Relaxed structures: P63/mmc AgCoO2(0001) on P42/mmc PtS(101)

10 cells of AgCoO2(0001) on 3 of PtS(101), with [1-540] along [1-1-1]; the film is strained by +4.1% and +0.0% in the plane and −0.6% along its normal. The learned potential PET-MAD placed the film on the substrate, for up to three pairs of terminations. DFT then relaxed up to 6 Å on each side of the interface, with the rest of the substrate held and the rest of the film rigid, and the same atoms of each slab alone.

The interface (40 Ag, 40 Co, 80 O, 48 Pt and 48 S atoms), relaxed in r2SCAN+rVV10:
256
Lattice="3.4764 7.0396 0 -6.9529 7.0396 0 0 0 61.44" pbc="T T F"
S 0 3.448 6.923
S -3.477 10.487 6.923
S 0 10.487 6.923
Pt -1.739 2.14 7.714
Pt -3.474 5.553 7.73
Pt 0.003 5.553 7.73
Pt -5.215 9.18 7.714
Pt -1.739 9.18 7.714
Pt -3.474 12.593 7.73
S 0.001 0.762 8.378
S -3.476 7.801 8.378
S 0.001 7.801 8.378
S -3.475 5.122 9.933
S 0.002 5.122 9.933
S -3.475 12.161 9.933
Pt -1.736 3.781 10.648
Pt 1.74 3.781 10.648
Pt -1.736 10.821 10.648
Pt 0 0.27 10.652
Pt -3.476 7.31 10.652
Pt 0 7.31 10.652
S 0.002 2.452 11.409
S -3.475 9.491 11.409
S 0.002 9.491 11.409
S -3.476 6.826 12.915
S 0 6.826 12.915
S -3.476 13.865 12.915
Pt 0 1.975 13.671
Pt -5.215 5.495 13.671
Pt -1.738 5.495 13.671
Pt 1.738 5.495 13.671
Pt -3.476 9.015 13.671
Pt 0 9.015 13.671
S -3.476 4.164 14.426
S 0 4.164 14.426
S -3.476 11.204 14.426
S 0 1.503 15.938
S -3.476 8.543 15.938
S 0 8.543 15.938
Pt -3.476 3.692 16.694
Pt 0 3.692 16.694
Pt -5.215 7.212 16.694
Pt -1.738 7.212 16.694
Pt 1.738 7.212 16.694
Pt -3.476 10.732 16.694
S -3.476 5.881 17.449
S 0 5.881 17.449
S -3.476 12.921 17.449
S 0 3.22 18.961
S -3.476 10.259 18.961
S 0 10.259 18.961
Pt -1.738 1.889 19.716
Pt -3.476 5.409 19.716
Pt 0 5.409 19.716
Pt -5.215 8.929 19.716
Pt -1.738 8.929 19.716
Pt -3.476 12.448 19.716
S 0 0.558 20.472
S -3.476 7.598 20.472
S 0 7.598 20.472
S -3.476 4.937 21.984
S 0 4.937 21.984
S -3.476 11.976 21.984
Pt 0 0.086 22.739
Pt -1.738 3.606 22.739
Pt 1.738 3.606 22.739
Pt -3.476 7.126 22.739
Pt 0 7.126 22.739
Pt -1.738 10.646 22.739
S 0 2.275 23.495
S -3.476 9.315 23.495
S 0 9.315 23.495
S -3.455 6.667 25.016
S 0.015 6.669 25.015
S -3.457 13.709 25.01
Pt 0.029 1.819 25.765
Pt -5.195 5.333 25.777
Pt -1.718 5.349 25.819
Pt 1.757 5.354 25.82
Pt -3.457 8.852 25.779
Pt 0.018 8.857 25.764
S -3.455 4.004 26.521
S 0.029 4.001 26.547
S -3.465 11.037 26.51
S 0.026 1.282 28.001
S 0.015 8.312 28.004
S -3.376 8.355 28.049
Pt -1.696 6.897 28.668
Pt 1.783 6.901 28.654
Pt -0.054 3.466 28.82
Pt -5.16 7.027 28.776
Pt -3.18 10.594 28.762
Pt -0.119 10.561 28.807
S -3.392 12.714 29.545
S 0.035 5.62 29.564
S -3.454 5.679 29.591
Ag 0.057 8.297 30.695
Ag -4.983 10.218 30.719
Ag -0.252 1.361 30.763
Ag -1.871 3.697 30.918
Ag -1.722 10.573 31.037
O -0.098 0.446 32.748
O -0.789 3.23 32.793
O -3.579 3.916 32.757
O 1.293 5.328 32.764
O -1.487 6.038 32.767
O -4.272 6.756 32.793
O 0.586 8.168 32.786
O -2.165 8.893 32.77
O -4.964 9.583 32.77
O -2.863 11.647 32.755
Co -2.653 7.224 33.641
Co -4.056 12.855 33.639
Co -1.257 1.597 33.705
Co 0.838 3.728 33.684
Co -1.954 4.436 33.697
Co -4.737 5.141 33.672
Co 0.121 6.506 33.659
Co -5.426 7.925 33.664
Co -0.568 9.341 33.714
Co -3.334 10.053 33.694
O 0.359 2.074 34.626
O -2.426 2.788 34.638
O -0.338 4.904 34.62
O -3.12 5.615 34.616
O -5.909 6.312 34.602
O 1.752 6.998 34.607
O -1.042 7.702 34.618
O -3.815 8.413 34.614
O -1.731 10.537 34.631
O -4.509 11.247 34.618
Ag 0.358 2.078 36.712
Ag -2.423 2.782 36.712
Ag -0.337 4.894 36.712
Ag -3.118 5.598 36.712
Ag -5.899 6.301 36.712
Ag 1.749 7.005 36.712
Ag -1.032 7.709 36.712
Ag -3.813 8.413 36.712
Ag -1.727 10.525 36.712
Ag -4.509 11.229 36.712
O 0.355 2.083 38.811
O -2.426 2.787 38.811
O -0.341 4.898 38.811
O -3.122 5.602 38.811
O -5.903 6.306 38.811
O 1.745 7.01 38.811
O -1.036 7.714 38.811
O -3.817 8.418 38.811
O -1.731 10.53 38.811
O -4.512 11.234 38.811
Co -1.262 1.601 39.755
Co 0.824 3.713 39.755
Co -1.957 4.417 39.755
Co -4.738 5.12 39.755
Co 0.129 6.528 39.755
Co -2.652 7.232 39.755
Co -5.434 7.936 39.755
Co -0.566 9.344 39.755
Co -3.348 10.048 39.755
Co -4.043 12.864 39.755
O -0.097 0.415 40.698
O -0.792 3.231 40.698
O -3.573 3.935 40.698
O 1.294 5.343 40.698
O -1.487 6.047 40.698
O -4.269 6.751 40.698
O 0.599 8.159 40.698
O -2.183 8.863 40.698
O -4.964 9.566 40.698
O -2.878 11.678 40.698
Ag -0.099 0.422 42.798
Ag -0.795 3.238 42.798
Ag -3.576 3.942 42.798
Ag 1.291 5.35 42.798
Ag -1.49 6.054 42.798
Ag -4.271 6.758 42.798
Ag 0.596 8.165 42.798
Ag -2.185 8.87 42.798
Ag -4.966 9.573 42.798
Ag -2.881 11.685 42.798
O -0.096 0.416 44.897
O -0.792 3.232 44.897
O -3.573 3.936 44.897
O 1.294 5.344 44.897
O -1.487 6.048 44.897
O -4.268 6.752 44.897
O 0.599 8.159 44.897
O -2.182 8.863 44.897
O -4.963 9.567 44.897
O -2.878 11.679 44.897
Co -1.262 1.602 45.841
Co 0.824 3.714 45.841
Co -1.957 4.418 45.841
Co -4.738 5.122 45.841
Co 0.129 6.53 45.841
Co -2.652 7.234 45.841
Co -5.434 7.938 45.841
Co -0.567 9.345 45.841
Co -3.348 10.05 45.841
Co -4.043 12.865 45.841
O 0.354 2.084 46.785
O -2.428 2.788 46.785
O -0.342 4.9 46.785
O -3.123 5.604 46.785
O -5.904 6.308 46.785
O 1.744 7.012 46.785
O -1.037 7.716 46.785
O -3.818 8.42 46.785
O -1.732 10.531 46.785
O -4.513 11.235 46.785
Ag 0.358 2.078 48.885
Ag -2.423 2.782 48.885
Ag -0.337 4.894 48.885
Ag -3.118 5.598 48.885
Ag -5.899 6.301 48.885
Ag 1.749 7.005 48.885
Ag -1.032 7.709 48.885
Ag -3.813 8.413 48.885
Ag -1.727 10.525 48.885
Ag -4.509 11.229 48.885
O 0.338 2.077 50.971
O -2.41 2.789 50.99
O -0.357 4.893 50.971
O -3.105 5.604 50.99
O -5.919 6.3 50.971
O 1.762 7.012 50.99
O -1.052 7.708 50.971
O -3.801 8.42 50.99
O -1.747 10.524 50.971
O -4.496 11.236 50.99
Co -1.264 1.597 51.932
Co 0.828 3.711 51.877
Co -1.959 4.412 51.932
Co -4.734 5.119 51.877
Co 0.133 6.527 51.877
Co -2.654 7.228 51.932
Co -5.43 7.935 51.877
Co -0.563 9.343 51.877
Co -3.35 10.044 51.932
Co -4.045 12.86 51.932
O -3.602 3.925 52.816
O 1.266 5.333 52.816
O -4.297 6.741 52.816
O 0.57 8.149 52.816
O -4.992 9.557 52.816
O -0.064 0.425 52.856
O -0.759 3.24 52.856
O -1.455 6.056 52.856
O -2.15 8.872 52.856
O -2.845 11.688 52.856
Ag 0.528 2.083 54.505
Ag -0.168 4.899 54.505
Ag -5.73 6.307 54.505
Ag -0.863 7.715 54.505
Ag -1.558 10.531 54.505

The strained slab of P63/mmc AgCoO2(0001) alone (40 Ag, 40 Co and 80 O atoms), relaxed in r2SCAN+rVV10:
160
Lattice="3.4764 7.0396 0 -6.9529 7.0396 0 0 0 38.4" pbc="T T F"
Ag 0.404 2.057 7.525
Ag -2.372 2.781 7.457
Ag -0.332 4.82 7.478
Ag -3.112 5.541 7.483
Ag -1.674 10.539 7.526
O -0.086 0.503 9.217
O 1.254 5.356 9.206
O -1.489 6.055 9.248
O -4.239 6.755 9.217
O 0.625 8.252 9.241
O -2.148 8.935 9.224
O -4.989 9.605 9.227
O -2.83 11.698 9.217
O -0.79 3.272 9.333
O -3.554 3.976 9.331
Co 0.147 6.567 10.14
Co -2.648 7.279 10.144
Co -5.423 7.973 10.145
Co -3.333 10.089 10.144
Co -4.035 12.9 10.097
Co -1.251 1.622 10.196
Co 0.855 3.756 10.19
Co -1.943 4.468 10.236
Co -4.744 5.171 10.191
Co -0.559 9.367 10.196
O 0.386 2.101 11.122
O -2.416 2.817 11.146
O -0.316 4.961 11.121
O -3.113 5.669 11.123
O -5.916 6.344 11.085
O 1.756 7.026 11.079
O -1.025 7.751 11.092
O -3.803 8.453 11.085
O -1.744 10.56 11.118
O -4.491 11.287 11.083
Ag 0.367 2.114 13.201
Ag -2.414 2.818 13.201
Ag -0.328 4.93 13.201
Ag -3.109 5.634 13.201
Ag -5.89 6.338 13.201
Ag 1.758 7.042 13.201
Ag -1.023 7.746 13.201
Ag -3.805 8.45 13.201
Ag -1.719 10.562 13.201
Ag -4.5 11.266 13.201
O 0.363 2.119 15.3
O -2.418 2.823 15.3
O -0.332 4.935 15.3
O -3.113 5.639 15.3
O -5.894 6.343 15.3
O 1.754 7.047 15.3
O -1.027 7.751 15.3
O -3.808 8.455 15.3
O -1.722 10.567 15.3
O -4.504 11.27 15.3
Co -1.253 1.637 16.244
Co 0.833 3.749 16.244
Co -1.948 4.453 16.244
Co -4.73 5.157 16.244
Co 0.138 6.565 16.244
Co -2.644 7.269 16.244
Co -5.425 7.973 16.244
Co -0.558 9.381 16.244
Co -3.339 10.085 16.244
Co -4.034 12.9 16.244
O -0.088 0.452 17.188
O -0.783 3.267 17.188
O -3.564 3.971 17.188
O 1.303 5.379 17.188
O -1.479 6.083 17.188
O -4.26 6.787 17.188
O 0.607 8.195 17.188
O -2.174 8.899 17.188
O -4.955 9.603 17.188
O -2.869 11.715 17.188
Ag -0.091 0.459 19.287
Ag -0.786 3.274 19.287
Ag -3.567 3.978 19.287
Ag 1.3 5.386 19.287
Ag -1.481 6.09 19.287
Ag -4.263 6.794 19.287
Ag 0.605 8.202 19.287
Ag -2.177 8.906 19.287
Ag -4.958 9.61 19.287
Ag -2.872 11.722 19.287
O -0.088 0.452 21.387
O -0.783 3.268 21.387
O -3.564 3.972 21.387
O 1.303 5.38 21.387
O -1.478 6.084 21.387
O -4.26 6.788 21.387
O 0.608 8.196 21.387
O -2.174 8.9 21.387
O -4.955 9.604 21.387
O -2.869 11.716 21.387
Co -1.253 1.639 22.331
Co 0.833 3.75 22.331
Co -1.948 4.454 22.331
Co -4.73 5.158 22.331
Co 0.137 6.566 22.331
Co -2.644 7.27 22.331
Co -5.425 7.974 22.331
Co -0.558 9.382 22.331
Co -3.339 10.086 22.331
Co -4.034 12.902 22.331
O 0.362 2.12 23.275
O -2.419 2.824 23.275
O -0.333 4.936 23.275
O -3.114 5.64 23.275
O -5.895 6.344 23.275
O 1.753 7.048 23.275
O -1.028 7.752 23.275
O -3.809 8.456 23.275
O -1.724 10.568 23.275
O -4.505 11.272 23.275
Ag 0.367 2.114 25.374
Ag -2.414 2.818 25.374
Ag -0.328 4.93 25.374
Ag -3.109 5.634 25.374
Ag -5.89 6.338 25.374
Ag 1.758 7.042 25.374
Ag -1.023 7.746 25.374
Ag -3.805 8.45 25.374
Ag -1.719 10.562 25.374
Ag -4.5 11.266 25.374
O 0.347 2.113 27.461
O -2.401 2.825 27.48
O -0.348 4.929 27.461
O -3.097 5.641 27.48
O -5.91 6.337 27.461
O 1.77 7.049 27.48
O -1.043 7.745 27.461
O -3.792 8.457 27.48
O -1.739 10.561 27.461
O -4.487 11.273 27.48
Co -1.255 1.633 28.421
Co 0.837 3.748 28.366
Co -1.95 4.449 28.421
Co -4.726 5.156 28.366
Co 0.141 6.564 28.366
Co -2.646 7.265 28.421
Co -5.421 7.971 28.366
Co -0.554 9.379 28.366
Co -3.341 10.081 28.421
Co -4.036 12.896 28.421
O -0.055 0.461 29.346
O -0.751 3.277 29.346
O -3.593 3.962 29.305
O 1.274 5.369 29.305
O -1.446 6.093 29.346
O -4.288 6.777 29.305
O 0.579 8.185 29.305
O -2.141 8.909 29.346
O -4.983 9.593 29.305
O -2.836 11.724 29.346
Ag 0.536 2.12 30.995
Ag -0.159 4.936 30.995
Ag -5.721 6.343 30.995
Ag -0.854 7.751 30.995
Ag -1.55 10.567 30.995
